Relaxed surfaces of Mo3Te4 (R-3)

Miller indices refer to the conventional cell with roughly a = 10.2 Å, c = 11.7 Å. A slab's termination, or an adsorbate's site, needn't be the most stable one. Unless it was free, the lattice is the bulk crystal's, which may come from another functional.

A (10-11) slab with Te2 beyond the crystal's formula (Mo24Te34), relaxed in r2SCAN:
58
Lattice="7.1844 0 0 0.5896 14.3567 0 0 0 32.6911" pbc="T T F"
Te 3.018 12.215 8.472
Te 2.169 2.463 9.984
Te 2.34 9.587 10.026
Te 1.111 6.177 10.649
Te 1.268 13.28 10.664
Te 5.718 3.291 11.017
Mo 3.361 4.687 10.98
Te 6.036 10.434 11.034
Mo 3.755 11.905 11.011
Te 4.767 6.909 11.754
Te 5.135 14.109 11.807
Mo 1.146 3.844 12.168
Mo 1.452 11.006 12.163
Mo 3.429 2.395 12.43
Mo 3.787 9.593 12.399
Mo 2.745 13.215 13.029
Mo 2.409 6.036 13.058
Mo 4.723 4.592 13.298
Mo 5.022 11.766 13.321
Te 1.095 1.504 13.657
Te 1.409 8.711 13.692
Te 7.318 5.146 14.424
Te 7.639 12.27 14.45
Mo 2.497 3.752 14.558
Mo 2.828 10.928 14.593
Te 4.807 2.293 14.795
Te 5.072 9.401 14.798
Te 3.761 6.092 15.43
Te 4.052 13.278 15.438
Te 1.949 2.929 17.262
Te 2.248 10.1 17.253
Te 0.903 6.728 17.896
Te 1.228 13.977 17.893
Mo 3.213 5.269 18.133
Mo 3.472 12.45 18.099
Te 5.845 11.108 18.241
Te 5.576 3.875 18.267
Te 4.301 0.31 18.999
Te 4.616 7.518 19.034
Mo 0.988 4.429 19.393
Mo 1.278 11.612 19.37
Mo 3.302 2.985 19.633
Mo 3.555 10.163 19.662
Mo 2.281 6.627 20.261
Mo 2.513 13.785 20.292
Mo 4.564 5.177 20.523
Mo 4.848 12.372 20.528
Te 0.943 2.112 20.937
Te 1.165 9.269 20.884
Mo 2.349 4.334 21.711
Te 7.176 5.731 21.675
Mo 2.545 11.473 21.68
Te 7.448 12.944 21.657
Te 4.599 2.844 22.042
Te 5.032 10.098 22.027
Te 3.542 6.558 22.707
Te 3.96 13.791 22.665
Te 3.282 11.163 24.219

A (10-11) slab with Te2 beyond the crystal's formula (Mo12Te18), relaxed in r2SCAN:
30
Lattice="7.1844 0 0 -0.2948 7.1784 0 0 0 32.0053" pbc="T T F"
Te 2.557 3.018 8.038
Te 4.918 2.303 9.625
Te 1.283 1.06 10.368
Mo 2.565 3.589 10.66
Te 3.926 5.937 10.677
Te 0.323 4.895 11.478
Mo 3.557 1.336 11.805
Mo 4.868 3.739 12.043
Mo 1.298 2.525 12.705
Mo 2.662 4.867 12.978
Te 5.888 1.385 13.271
Te 2.354 0.281 14.103
Mo 3.61 2.704 14.227
Te 5.012 5.026 14.443
Te 1.22 3.82 15.123
Te 4.49 2.13 16.883
Te 0.699 0.924 17.562
Mo 2.101 3.246 17.779
Te 3.356 5.669 17.902
Te -0.178 4.565 18.734
Mo 3.048 1.082 19.027
Mo 4.413 3.425 19.3
Mo 0.842 2.211 19.962
Mo 2.153 4.614 20.201
Te 5.387 1.055 20.528
Te 1.785 0.013 21.329
Mo 3.145 2.361 21.345
Te 4.427 4.89 21.637
Te 0.792 3.647 22.38
Te 3.154 2.932 23.967

A (10-11) slab with N added as an adsorbate (Mo6NTe8), relaxed in RPBE with the first 7 atoms held:
15
Lattice="7.2923 0 0 -0.2696 7.2873 0 0 0 20.1439" pbc="T T F"
Te 4.976 2.466 6.112
Te 1.24 1.289 6.74
Mo 2.643 3.618 7.028
Te 3.937 6.083 7.107
Te 0.314 4.929 7.77
Mo 3.576 1.427 8.276
Mo 4.935 3.801 8.517
Mo 1.326 2.643 9.126
Mo 2.663 4.976 9.351
Te 5.9 1.523 9.837
Te 2.292 0.364 10.532
Te 4.989 5.13 10.905
Mo 3.727 2.691 11.258
Te 1.285 3.965 11.544
N 4.11 2.391 12.863

A (10-11) slab with N added as an adsorbate (Mo6NTe8), relaxed in RPBE with the first 7 atoms held:
15
Lattice="7.2923 0 0 -0.2696 7.2873 0 0 0 20.1439" pbc="T T F"
Te 4.976 2.466 6.112
Te 1.24 1.289 6.74
Mo 2.643 3.618 7.028
Te 3.937 6.083 7.107
Te 0.314 4.929 7.77
Mo 3.576 1.427 8.276
Mo 4.935 3.801 8.517
Mo 1.313 2.6 9.098
Mo 2.619 5.103 9.479
Te 5.876 1.499 9.883
Te 2.261 0.437 10.62
Mo 3.605 2.883 10.73
Te 5.21 5.291 10.734
Te 0.952 3.909 11.439
N 3.112 4.627 11.502

A (10-11) slab with OH added as an adsorbate (HMo12OTe16), relaxed in RPBE with the first 14 atoms held:
30
Lattice="7.2923 0 0 -0.2696 7.2873 0 0 0 27.4258" pbc="T T F"
Te 4.999 2.483 6.057
Te 1.322 1.285 6.715
Mo 2.703 3.604 7.055
Te 4.015 6.045 7.097
Te 0.397 4.914 7.847
Mo 3.645 1.393 8.258
Mo 5.026 3.759 8.511
Mo 1.387 2.589 9.151
Mo 2.746 4.983 9.394
Te 6.009 1.461 9.733
Te 2.379 0.334 10.517
Mo 3.692 2.784 10.666
Te 5.071 5.169 10.867
Te 1.293 3.953 11.553
Te 4.601 2.244 13.391
Te 0.829 1.061 14.055
Mo 2.206 3.437 14.306
Te 3.52 5.883 14.42
Te -0.085 4.78 15.175
Mo 3.128 1.211 15.558
Mo 4.516 3.602 15.779
Mo 0.906 2.449 16.439
Mo 2.252 4.89 16.724
Te 5.491 1.313 17.116
Te 1.945 0.193 17.855
Mo 3.227 2.727 18.037
Te 4.695 5.057 18.067
Te 0.721 3.85 18.757
O 3.503 2.565 19.987
H 4.388 2.744 20.346

A (10-11) slab with OH added as an adsorbate (HMo12OTe16), relaxed in RPBE with the first 14 atoms held:
30
Lattice="7.2923 0 0 -0.2696 7.2873 0 0 0 27.4258" pbc="T T F"
Te 4.999 2.483 6.057
Te 1.322 1.285 6.715
Mo 2.703 3.604 7.055
Te 4.015 6.045 7.097
Te 0.397 4.914 7.847
Mo 3.645 1.393 8.258
Mo 5.026 3.759 8.511
Mo 1.387 2.589 9.151
Mo 2.746 4.983 9.394
Te 6.009 1.461 9.733
Te 2.379 0.334 10.517
Mo 3.692 2.784 10.666
Te 5.071 5.169 10.867
Te 1.293 3.953 11.553
Te 4.587 2.264 13.377
Te 0.823 1.035 14.06
Mo 2.193 3.425 14.318
Te 3.55 5.854 14.39
Te -0.088 4.771 15.209
Mo 3.107 1.196 15.558
Mo 4.565 3.627 15.779
Mo 0.878 2.445 16.444
Mo 2.263 4.803 16.69
Te 5.532 1.251 16.893
Te 1.941 0.148 17.846
Mo 3.272 2.685 18.028
Te 4.665 5.064 18.083
Te 0.859 3.718 18.855
O 3.949 2.276 19.842
H 4.1 3.01 20.461
